Relaxed structures from a DFT study of interstitial B at the 1/2⟨110⟩ 60° dislocation in Ir (Fm-3m)

They can include metastable forms and reference structures, such as a clean host or a free molecule. Learned potentials proposed many of the starting structures, and made any amorphous part.

The defect in the dipole's cell (BIr630), relaxed in PBEsol with the first 411 atoms held:
631
Lattice="41.2196 0 -0.6772 1.2199 26.5685 0.7014 0 0 8.1259" pbc="T T T"
Ir 34.02 0.874 -0.262
Ir 29.19 1.041 -0.292
Ir 24.336 1.26 -0.314
Ir 35.643 3.057 -0.193
Ir 30.854 3.17 -0.224
Ir 26.027 3.374 -0.24
Ir 32.51 5.323 -0.163
Ir 27.737 5.492 -0.171
Ir 22.82 5.698 -0.175
Ir 37.247 5.254 -0.142
Ir 34.148 7.5 -0.118
Ir 38.822 7.468 -0.115
Ir 29.502 7.641 -0.119
Ir 24.94 7.872 -0.109
Ir 20.484 8.04 -0.073
Ir 35.735 9.694 -0.085
Ir 40.367 9.702 -0.11
Ir 31.114 9.81 -0.072
Ir 26.536 10.019 -0.053
Ir 16.011 7.983 0.024
Ir 21.998 10.23 -0.01
Ir 32.693 11.983 -0.032
Ir 28.119 12.183 -0.007
Ir 23.564 12.403 0.025
Ir 34.266 14.157 0.003
Ir 29.71 14.351 0.036
Ir 17.475 10.246 0.074
Ir 19.005 12.484 0.07
Ir 25.146 14.57 0.064
Ir 15.953 14.682 0.139
Ir 20.551 14.695 0.09
Ir 31.289 16.51 0.081
Ir 26.728 16.74 0.107
Ir 22.118 16.889 0.12
Ir 32.864 18.65 0.14
Ir 12.946 10.178 0.213
Ir 14.444 12.432 0.158
Ir 28.342 18.902 0.157
Ir 23.715 19.074 0.159
Ir 30.177 21.048 0.21
Ir 25.382 21.24 0.206
Ir 11.497 7.925 0.259
Ir 31.897 23.159 0.285
Ir 27.056 23.379 0.269
Ir 28.732 25.497 0.338
Ir 23.893 25.694 0.313
Ir 8.376 9.992 0.387
Ir 33.594 25.281 0.363
Ir 2.274 7.549 0.544
Ir 6.922 7.704 0.468
Ir 0.762 5.301 0.563
Ir 5.506 5.436 0.586
Ir 8.803 3.365 0.669
Ir 10.305 5.602 0.677
Ir 12.145 1.304 0.775
Ir 17.028 1.386 0.948
Ir 13.699 3.519 0.879
Ir 21.9 1.357 1.022
Ir 18.641 3.585 1.041
Ir 31.609 0.943 1.074
Ir 26.766 1.15 1.052
Ir 33.252 3.097 1.143
Ir 28.447 3.265 1.122
Ir 23.597 3.489 1.104
Ir 15.245 5.711 1.092
Ir 34.88 5.274 1.2
Ir 39.614 5.263 1.228
Ir 30.131 5.398 1.186
Ir 25.317 5.599 1.183
Ir 20.22 5.746 1.175
Ir 36.484 7.469 1.239
Ir 41.159 7.496 1.235
Ir 31.819 7.558 1.235
Ir 27.206 7.746 1.238
Ir 18.258 8.008 1.315
Ir 22.705 7.995 1.259
Ir 33.421 9.737 1.276
Ir 38.051 9.682 1.26
Ir 28.818 9.905 1.289
Ir 24.265 10.141 1.319
Ir 34.992 11.925 1.309
Ir 30.401 12.073 1.334
Ir 19.733 10.259 1.379
Ir 25.842 12.299 1.363
Ir 21.284 12.469 1.398
Ir 31.987 14.239 1.375
Ir 27.432 14.466 1.405
Ir 22.851 14.649 1.43
Ir 33.558 16.403 1.414
Ir 13.752 7.978 1.495
Ir 15.216 10.219 1.49
Ir 16.726 12.467 1.462
Ir 13.652 14.636 1.533
Ir 18.251 14.704 1.465
Ir 29.015 16.632 1.451
Ir 24.428 16.827 1.468
Ir 15.171 16.891 1.512
Ir 19.802 16.921 1.481
Ir 30.62 18.785 1.506
Ir 26.037 19 1.513
Ir 16.707 19.131 1.51
Ir 21.382 19.122 1.511
Ir 18.272 21.353 1.531
Ir 15.081 23.522 1.514
Ir 12.154 12.372 1.579
Ir 32.638 20.94 1.566
Ir 27.77 21.151 1.564
Ir 23.007 21.306 1.554
Ir 29.471 23.274 1.63
Ir 24.653 23.467 1.613
Ir 19.867 23.557 1.579
Ir 16.652 25.742 1.564
Ir 21.483 25.749 1.647
Ir 9.222 7.81 1.74
Ir 10.664 10.097 1.656
Ir 31.159 25.386 1.703
Ir 26.309 25.604 1.682
Ir 3.131 5.362 1.928
Ir 4.603 7.618 1.871
Ir 7.892 5.521 1.958
Ir 9.719 1.218 2.072
Ir 11.224 3.461 2.081
Ir 14.583 1.353 2.225
Ir 19.468 1.397 2.347
Ir 16.165 3.555 2.34
Ir 12.782 5.647 2.277
Ir 34.02 0.874 2.447
Ir 29.19 1.041 2.416
Ir 24.336 1.26 2.395
Ir 21.138 3.581 2.435
Ir 35.643 3.057 2.515
Ir 30.854 3.17 2.485
Ir 26.027 3.374 2.469
Ir 32.51 5.323 2.546
Ir 27.737 5.492 2.538
Ir 17.706 5.741 2.507
Ir 22.82 5.698 2.534
Ir 37.247 5.254 2.567
Ir 34.148 7.5 2.59
Ir 38.822 7.468 2.594
Ir 29.502 7.641 2.589
Ir 24.94 7.872 2.6
Ir 20.484 8.04 2.636
Ir 35.735 9.694 2.624
Ir 40.367 9.702 2.598
Ir 31.114 9.81 2.636
Ir 16.011 7.983 2.732
Ir 26.536 10.019 2.656
Ir 21.998 10.23 2.698
Ir 32.693 11.983 2.677
Ir 28.119 12.183 2.702
Ir 23.564 12.403 2.733
Ir 34.266 14.157 2.712
Ir 29.71 14.351 2.745
Ir 17.475 10.246 2.783
Ir 19.005 12.484 2.778
Ir 25.146 14.57 2.772
Ir 15.953 14.682 2.848
Ir 20.551 14.695 2.799
Ir 31.289 16.51 2.79
Ir 26.728 16.74 2.816
Ir 17.486 16.921 2.847
Ir 22.118 16.889 2.828
Ir 32.864 18.65 2.849
Ir 12.946 10.178 2.922
Ir 14.444 12.432 2.867
Ir 28.342 18.902 2.866
Ir 14.371 19.093 2.871
Ir 19.045 19.142 2.863
Ir 23.715 19.074 2.867
Ir 30.177 21.048 2.919
Ir 25.382 21.24 2.915
Ir 15.905 21.333 2.87
Ir 20.639 21.343 2.898
Ir 17.475 23.554 2.904
Ir 14.233 25.7 2.857
Ir 11.497 7.925 2.968
Ir 31.897 23.159 2.993
Ir 27.056 23.379 2.977
Ir 22.258 23.529 2.953
Ir 28.732 25.497 3.046
Ir 23.893 25.694 3.022
Ir 19.07 25.762 2.969
Ir 8.376 9.992 3.096
Ir 33.594 25.281 3.072
Ir 6.922 7.704 3.177
Ir 0.762 5.301 3.272
Ir 5.506 5.436 3.295
Ir 2.274 7.549 3.253
Ir 8.803 3.365 3.377
Ir 10.305 5.602 3.386
Ir 12.145 1.304 3.484
Ir 13.699 3.519 3.587
Ir 17.028 1.386 3.657
Ir 21.9 1.357 3.731
Ir 18.641 3.585 3.749
Ir 31.609 0.943 3.783
Ir 26.766 1.15 3.761
Ir 28.447 3.265 3.831
Ir 23.597 3.489 3.813
Ir 15.245 5.711 3.801
Ir 33.252 3.097 3.852
Ir 34.88 5.274 3.908
Ir 39.614 5.263 3.937
Ir 30.131 5.398 3.894
Ir 25.317 5.599 3.892
Ir 20.22 5.746 3.883
Ir 36.484 7.469 3.947
Ir 41.159 7.496 3.944
Ir 31.819 7.558 3.943
Ir 27.206 7.746 3.947
Ir 18.258 8.008 4.023
Ir 22.705 7.995 3.968
Ir 33.421 9.737 3.985
Ir 38.051 9.682 3.968
Ir 28.818 9.905 3.998
Ir 24.265 10.141 4.028
Ir 34.992 11.925 4.018
Ir 30.401 12.073 4.043
Ir 19.733 10.259 4.088
Ir 25.842 12.299 4.071
Ir 21.284 12.469 4.106
Ir 31.987 14.239 4.084
Ir 27.432 14.466 4.114
Ir 22.851 14.649 4.139
Ir 33.558 16.403 4.122
Ir 13.752 7.978 4.203
Ir 15.216 10.219 4.199
Ir 16.726 12.467 4.17
Ir 13.652 14.636 4.241
Ir 18.251 14.704 4.174
Ir 29.015 16.632 4.16
Ir 24.428 16.827 4.177
Ir 15.171 16.891 4.221
Ir 19.802 16.921 4.19
Ir 30.62 18.785 4.215
Ir 26.037 19 4.222
Ir 16.707 19.132 4.218
Ir 21.382 19.122 4.219
Ir 18.272 21.353 4.239
Ir 15.081 23.522 4.222
Ir 12.154 12.372 4.288
Ir 32.638 20.94 4.275
Ir 27.77 21.151 4.273
Ir 23.007 21.306 4.263
Ir 29.471 23.274 4.339
Ir 24.653 23.467 4.322
Ir 19.867 23.557 4.287
Ir 16.652 25.742 4.273
Ir 9.222 7.81 4.449
Ir 10.664 10.097 4.365
Ir 31.159 25.386 4.411
Ir 26.309 25.604 4.39
Ir 21.483 25.749 4.355
Ir 3.131 5.362 4.637
Ir 4.603 7.618 4.579
Ir 7.892 5.521 4.667
Ir 9.719 1.218 4.78
Ir 11.224 3.461 4.79
Ir 14.583 1.353 4.933
Ir 16.165 3.555 5.048
Ir 12.782 5.647 4.985
Ir 29.19 1.041 5.125
Ir 24.336 1.26 5.103
Ir 19.468 1.397 5.056
Ir 21.138 3.581 5.144
Ir 34.02 0.874 5.156
Ir 35.643 3.057 5.224
Ir 30.854 3.17 5.194
Ir 26.027 3.374 5.178
Ir 27.737 5.492 5.246
Ir 17.706 5.741 5.216
Ir 22.82 5.698 5.243
Ir 32.51 5.323 5.254
Ir 37.247 5.254 5.275
Ir 34.148 7.5 5.299
Ir 38.822 7.468 5.302
Ir 29.502 7.641 5.298
Ir 24.94 7.872 5.308
Ir 20.484 8.04 5.344
Ir 35.735 9.694 5.333
Ir 40.367 9.702 5.307
Ir 31.114 9.81 5.345
Ir 16.011 7.983 5.441
Ir 26.536 10.019 5.365
Ir 21.998 10.23 5.407
Ir 32.693 11.983 5.385
Ir 28.119 12.183 5.411
Ir 23.564 12.403 5.442
Ir 34.266 14.157 5.42
Ir 17.475 10.246 5.492
Ir 19.005 12.484 5.487
Ir 29.71 14.351 5.454
Ir 25.146 14.57 5.481
Ir 20.551 14.695 5.508
Ir 31.289 16.51 5.499
Ir 26.728 16.74 5.525
Ir 22.118 16.889 5.537
Ir 12.946 10.178 5.63
Ir 14.444 12.432 5.576
Ir 15.953 14.682 5.556
Ir 17.486 16.921 5.556
Ir 32.864 18.65 5.557
Ir 28.342 18.902 5.574
Ir 14.371 19.093 5.58
Ir 19.045 19.142 5.572
Ir 23.715 19.074 5.576
Ir 30.177 21.048 5.628
Ir 25.382 21.24 5.623
Ir 15.905 21.333 5.579
Ir 20.639 21.343 5.607
Ir 17.475 23.554 5.613
Ir 14.233 25.7 5.565
Ir 11.497 7.925 5.676
Ir 31.897 23.159 5.702
Ir 27.056 23.379 5.686
Ir 22.258 23.529 5.662
Ir 23.893 25.694 5.73
Ir 19.07 25.762 5.678
Ir 8.376 9.992 5.804
Ir 33.594 25.281 5.78
Ir 28.732 25.497 5.755
Ir 6.922 7.704 5.885
Ir 0.762 5.301 5.981
Ir 5.506 5.436 6.003
Ir 2.274 7.549 5.961
Ir 8.803 3.365 6.086
Ir 10.305 5.602 6.094
Ir 12.145 1.304 6.192
Ir 13.699 3.519 6.296
Ir 17.028 1.386 6.366
Ir 21.9 1.357 6.439
Ir 31.609 0.943 6.492
Ir 26.766 1.15 6.47
Ir 28.447 3.265 6.539
Ir 23.597 3.489 6.521
Ir 18.641 3.585 6.458
Ir 15.245 5.711 6.509
Ir 33.252 3.097 6.561
Ir 34.88 5.274 6.617
Ir 39.614 5.263 6.645
Ir 30.131 5.398 6.603
Ir 25.317 5.599 6.6
Ir 20.22 5.746 6.592
Ir 36.484 7.469 6.656
Ir 41.159 7.496 6.652
Ir 31.819 7.558 6.652
Ir 27.206 7.746 6.655
Ir 18.258 8.008 6.732
Ir 22.705 7.995 6.677
Ir 33.421 9.737 6.694
Ir 38.051 9.682 6.677
Ir 28.818 9.905 6.707
Ir 24.265 10.141 6.737
Ir 34.992 11.925 6.726
Ir 19.733 10.259 6.796
Ir 30.401 12.073 6.752
Ir 25.842 12.299 6.78
Ir 21.284 12.469 6.815
Ir 31.987 14.239 6.792
Ir 27.432 14.466 6.823
Ir 22.851 14.649 6.848
Ir 33.558 16.403 6.831
Ir 13.752 7.978 6.912
Ir 15.216 10.219 6.908
Ir 16.726 12.467 6.879
Ir 18.251 14.704 6.882
Ir 29.015 16.632 6.869
Ir 24.428 16.827 6.886
Ir 15.171 16.891 6.929
Ir 19.802 16.921 6.899
Ir 30.62 18.785 6.923
Ir 26.037 19 6.931
Ir 16.707 19.132 6.927
Ir 21.382 19.122 6.928
Ir 18.272 21.353 6.948
Ir 15.081 23.522 6.931
Ir 12.154 12.372 6.997
Ir 13.652 14.636 6.95
Ir 32.638 20.94 6.983
Ir 27.77 21.151 6.981
Ir 23.007 21.306 6.971
Ir 29.471 23.274 7.048
Ir 24.653 23.467 7.03
Ir 19.867 23.557 6.996
Ir 16.652 25.742 6.982
Ir 10.664 10.097 7.074
Ir 31.159 25.386 7.12
Ir 26.309 25.604 7.099
Ir 21.483 25.749 7.064
Ir 9.222 7.81 7.158
Ir 3.131 5.362 7.346
Ir 4.603 7.618 7.288
Ir 7.892 5.521 7.376
Ir 9.719 1.218 7.489
Ir 11.224 3.461 7.498
Ir 14.583 1.353 7.642
Ir 12.782 5.647 7.694
Ir 19.468 1.397 7.765
Ir 16.165 3.555 7.757
Ir 21.138 3.581 7.852
Ir 17.706 5.741 7.925
Ir 17.486 16.921 8.265
Ir 14.371 19.093 8.289
Ir 19.045 19.142 8.28
Ir 15.905 21.333 8.287
Ir 20.639 21.343 8.316
Ir 17.475 23.554 8.321
Ir 14.233 25.7 8.274
Ir 22.258 23.529 8.371
Ir 19.07 25.762 8.387
Ir 38.833 0.864 -0.231
Ir 40.432 3.058 -0.128
Ir 37.292 11.901 -0.065
Ir 38.83 14.131 -0.057
Ir 40.349 16.374 -0.077
Ir 41.796 18.63 -0.055
Ir 35.824 16.349 0.026
Ir 37.311 18.569 0.076
Ir 11.354 14.568 0.236
Ir 35.183 20.875 0.204
Ir 40.134 20.88 0.172
Ir 9.86 12.285 0.307
Ir 36.797 23.02 0.31
Ir 41.672 23.094 0.314
Ir 5.273 12.083 0.449
Ir 6.766 14.379 0.368
Ir 3.677 16.453 0.449
Ir 38.437 25.224 0.386
Ir 3.774 9.81 0.504
Ir 2.174 14.209 0.515
Ir 2.456 0.932 0.626
Ir 3.992 3.184 0.616
Ir 0.671 11.95 0.553
Ir 7.296 1.127 0.689
Ir 36.422 0.856 1.1
Ir 38.031 3.057 1.171
Ir 39.591 11.911 1.264
Ir 36.548 14.122 1.332
Ir 41.109 14.158 1.253
Ir 38.087 16.349 1.334
Ir 2.13 25.23 1.322
Ir 39.549 18.613 1.379
Ir 7.002 25.459 1.411
Ir 35.089 18.572 1.467
Ir 12.044 19.033 1.544
Ir 37.72 20.852 1.545
Ir 8.826 21.14 1.528
Ir 13.548 21.285 1.515
Ir 5.526 23.221 1.452
Ir 10.306 23.39 1.48
Ir 11.823 25.631 1.462
Ir 10.553 16.766 1.592
Ir 7.411 18.863 1.636
Ir 34.327 23.059 1.647
Ir 7.567 12.184 1.737
Ir 9.058 14.481 1.653
Ir 5.96 16.574 1.718
Ir 4.181 20.994 1.666
Ir 39.258 23.048 1.673
Ir 36.011 25.226 1.728
Ir 6.08 9.889 1.808
Ir 4.473 14.281 1.795
Ir 40.864 25.253 1.76
Ir 0.047 0.863 1.92
Ir 1.6 3.11 1.943
Ir 1.462 9.747 1.895
Ir 2.973 12.009 1.861
Ir 1.394 16.406 1.892
Ir 2.831 18.623 1.893
Ir 4.871 1.026 2.014
Ir 6.396 3.273 1.997
Ir 1.393 20.957 2.229
Ir 38.829 0.871 2.476
Ir 40.431 3.06 2.581
Ir 37.293 11.902 2.644
Ir 40.348 16.38 2.632
Ir 38.829 14.131 2.651
Ir 35.824 16.349 2.734
Ir 41.807 18.663 2.653
Ir 4.56 25.34 2.738
Ir 37.31 18.568 2.782
Ir 3.074 23.08 2.787
Ir 7.911 23.306 2.821
Ir 12.696 23.465 2.848
Ir 9.415 25.548 2.791
Ir 11.354 14.568 2.944
Ir 12.86 16.837 2.901
Ir 9.725 18.957 2.936
Ir 35.173 20.876 2.912
Ir 40.169 20.879 2.88
Ir 6.52 21.031 2.937
Ir 11.188 21.22 2.874
Ir 9.86 12.285 3.015
Ir 8.253 16.676 3.003
Ir 36.791 23.024 3.015
Ir 41.694 23.089 3.022
Ir 6.765 14.38 3.077
Ir 5.119 18.759 3.08
Ir 38.435 25.227 3.091
Ir 3.774 9.809 3.212
Ir 5.273 12.083 3.157
Ir 2.177 14.207 3.226
Ir 3.684 16.444 3.166
Ir 2.457 0.933 3.334
Ir 3.992 3.185 3.325
Ir 0.672 11.95 3.261
Ir 7.292 1.123 3.398
Ir 36.422 0.855 3.809
Ir 38.031 3.056 3.881
Ir 39.592 11.912 3.973
Ir 36.548 14.122 4.04
Ir 41.107 14.157 3.96
Ir 38.086 16.35 4.043
Ir 2.134 25.236 4.03
Ir 39.545 18.614 4.086
Ir 6.997 25.453 4.12
Ir 35.089 18.57 4.176
Ir 37.688 20.854 4.241
Ir 8.844 21.14 4.249
Ir 13.549 21.285 4.224
Ir 5.506 23.203 4.16
Ir 10.309 23.392 4.19
Ir 11.825 25.632 4.171
Ir 10.552 16.765 4.301
Ir 7.414 18.866 4.348
Ir 12.046 19.033 4.253
Ir 4.092 20.929 4.302
Ir 7.568 12.183 4.446
Ir 9.058 14.481 4.362
Ir 5.964 16.573 4.428
Ir 34.326 23.059 4.356
Ir 39.243 23.052 4.372
Ir 36.012 25.225 4.438
Ir 6.08 9.89 4.517
Ir 4.476 14.268 4.506
Ir 40.851 25.266 4.457
Ir 0.048 0.862 4.629
Ir 1.462 9.745 4.604
Ir 2.973 12.004 4.57
Ir 1.389 16.407 4.597
Ir 2.842 18.638 4.556
Ir 4.868 1.023 4.723
Ir 1.599 3.11 4.652
Ir 6.395 3.272 4.705
Ir 1.392 20.941 4.91
Ir 38.832 0.867 5.187
Ir 40.432 3.059 5.29
Ir 40.346 16.379 5.339
Ir 41.798 18.666 5.346
Ir 37.293 11.902 5.352
Ir 38.828 14.131 5.36
Ir 35.824 16.349 5.443
Ir 4.554 25.334 5.442
Ir 37.309 18.57 5.493
Ir 3.064 23.047 5.491
Ir 7.907 23.305 5.527
Ir 9.414 25.547 5.499
Ir 12.86 16.837 5.609
Ir 9.724 18.957 5.647
Ir 35.183 20.875 5.621
Ir 40.103 20.875 5.567
Ir 6.467 21.047 5.623
Ir 11.191 21.22 5.585
Ir 12.698 23.465 5.558
Ir 9.86 12.285 5.724
Ir 11.354 14.568 5.653
Ir 8.254 16.676 5.713
Ir 36.795 23.022 5.727
Ir 41.66 23.114 5.711
Ir 6.767 14.38 5.788
Ir 5.111 18.766 5.775
Ir 38.434 25.225 5.802
Ir 3.774 9.809 5.922
Ir 5.273 12.085 5.867
Ir 2.175 14.208 5.932
Ir 3.684 16.45 5.856
Ir 2.456 0.929 6.043
Ir 3.992 3.184 6.033
Ir 0.672 11.95 5.97
Ir 7.292 1.123 6.107
Ir 36.422 0.854 6.518
Ir 38.032 3.054 6.59
Ir 39.591 11.911 6.682
Ir 36.548 14.122 6.75
Ir 41.106 14.156 6.667
Ir 2.132 25.227 6.736
Ir 38.087 16.35 6.752
Ir 39.549 18.612 6.795
Ir 6.997 25.453 6.826
Ir 35.089 18.571 6.886
Ir 8.824 21.141 6.947
Ir 13.55 21.285 6.933
Ir 5.5 23.204 6.869
Ir 10.306 23.39 6.898
Ir 11.824 25.631 6.879
Ir 10.553 16.765 7.01
Ir 12.045 19.033 6.961
Ir 37.714 20.854 6.959
Ir 4.083 20.96 6.978
Ir 9.059 14.479 7.071
Ir 5.959 16.578 7.136
Ir 7.41 18.867 7.054
Ir 34.329 23.058 7.065
Ir 39.255 23.052 7.085
Ir 36.012 25.225 7.147
Ir 6.08 9.89 7.225
Ir 7.567 12.183 7.155
Ir 4.473 14.282 7.213
Ir 2.836 18.606 7.224
Ir 40.864 25.253 7.174
Ir 0.048 0.86 7.337
Ir 1.462 9.747 7.313
Ir 2.973 12.01 7.279
Ir 1.387 16.405 7.302
Ir 4.867 1.022 7.431
Ir 1.6 3.109 7.36
Ir 6.395 3.272 7.414
Ir 1.244 20.97 7.565
Ir 3.069 23.072 8.199
Ir 7.909 23.309 8.235
Ir 4.556 25.333 8.154
Ir 9.415 25.548 8.208
Ir 12.86 16.837 8.318
Ir 6.482 21.05 8.33
Ir 11.19 21.22 8.291
Ir 12.696 23.465 8.266
Ir 8.252 16.676 8.42
Ir 9.724 18.957 8.353
Ir 5.126 18.753 8.484
B 2.771 20.197 8.613
